Relaxed structures from a DFT study of these cases:
- YScO3 (Pnma)
- perovskite YScO3; stress-free
- ilmenite-type YScO3; stress-free
- 4H hexagonal YScO3; stress-free

They can include metastable forms, forms that only their symmetry keeps from distorting, and reference structures, such as a clean host or a free molecule. Many lattices were held, and may come from another functional. Learned potentials proposed many of the starting structures, and made any amorphous part.

A crystal, started in the perovskite structure (YScO3), relaxed in PBEsol with the lattice free:
{"group": "Pnma", "cell": {"a": 5.684, "b": 7.87, "c": 5.391}, "sites": [["O", "4c", 0.0569, 0.75, 0.3699], ["O", "8d", 0.1943, 0.5683, 0.8086], ["Sc", "4b", 0, 0, 0.5], ["Y", "4c", 0.0636, 0.25, 0.0204]]}

A crystal, started in the perovskite structure (YScO3), relaxed in r2SCAN+rVV10 with the lattice free:
{"group": "Pnma", "cell": {"a": 5.706, "b": 7.878, "c": 5.409}, "sites": [["O", "4c", 0.0561, 0.75, 0.3713], ["O", "8d", 0.1935, 0.5671, 0.8098], ["Sc", "4b", 0, 0, 0.5], ["Y", "4c", 0.0637, 0.25, 0.0193]]}

A crystal, started in the perovskite structure (YScO3), relaxed in LDA with the lattice free:
{"group": "Pnma", "cell": {"a": 5.645, "b": 7.779, "c": 5.345}, "sites": [["O", "4c", 0.0559, 0.75, 0.3704], ["O", "8d", 0.1941, 0.5678, 0.8091], ["Sc", "4b", 0, 0, 0.5], ["Y", "4c", 0.0651, 0.25, 0.0203]]}

A crystal, started in the ilmenite structure (YScO3), relaxed in PBEsol with the lattice free:
{"group": "R-3", "cell": {"a": 5.517, "c": 14.596}, "sites": [["O", "18f", 0.0214, 0.7164, 0.7528], ["Sc", "6c", 0, 0, 0.1476], ["Y", "6c", 0, 0, 0.3627]]}

A crystal, started in the ilmenite structure (YScO3), loosely relaxed in r2SCAN+rVV10 with the lattice free:
{"group": "R-3", "cell": {"a": 5.532, "c": 14.653}, "sites": [["O", "18f", 0.0216, 0.7159, 0.753], ["Sc", "6c", 0, 0, 0.1477], ["Y", "6c", 0, 0, 0.3627]]}

A crystal, started in the ilmenite structure (YScO3), loosely relaxed in LDA with the lattice free:
{"group": "R-3", "cell": {"a": 5.473, "c": 14.445}, "sites": [["O", "18f", 0.0224, 0.7176, 0.7528], ["Sc", "6c", 0, 0, 0.1475], ["Y", "6c", 0, 0, 0.363]]}

A crystal, started in the hexagonal perovskite structure (YScO3), relaxed in PBEsol with the lattice free:
{"group": "P31c", "cell": {"a": 5.506, "c": 9.965}, "sites": [["O", "6c", 0.0199, 0.3709, 0.5203], ["O", "6c", 0.054, 0.6947, 0.2676], ["Sc", "2b", "1/3", "2/3", 0.1063], ["Sc", "2b", "1/3", "2/3", 0.3945], ["Y", "2a", 0, 0, 0.4027], ["Y", "2b", "1/3", "2/3", 0.6945]]}

A crystal, started in the hexagonal perovskite structure (YScO3), loosely relaxed in r2SCAN+rVV10 with the lattice free:
{"group": "P31c", "cell": {"a": 5.523, "c": 9.99}, "sites": [["O", "6c", 0.0192, 0.3712, 0.52], ["O", "6c", 0.0545, 0.6948, 0.2675], ["Sc", "2b", "1/3", "2/3", 0.1067], ["Sc", "2b", "1/3", "2/3", 0.3947], ["Y", "2a", 0, 0, 0.403], ["Y", "2b", "1/3", "2/3", 0.6948]]}

A crystal, started in the hexagonal perovskite structure (YScO3), loosely relaxed in LDA with the lattice free:
{"group": "P31c", "cell": {"a": 5.461, "c": 9.862}, "sites": [["O", "6c", 0.0201, 0.3714, 0.5204], ["O", "6c", 0.0555, 0.6965, 0.2669], ["Sc", "2b", "1/3", "2/3", 0.107], ["Sc", "2b", "1/3", "2/3", 0.3947], ["Y", "2a", 0, 0, 0.4032], ["Y", "2b", "1/3", "2/3", 0.6949]]}
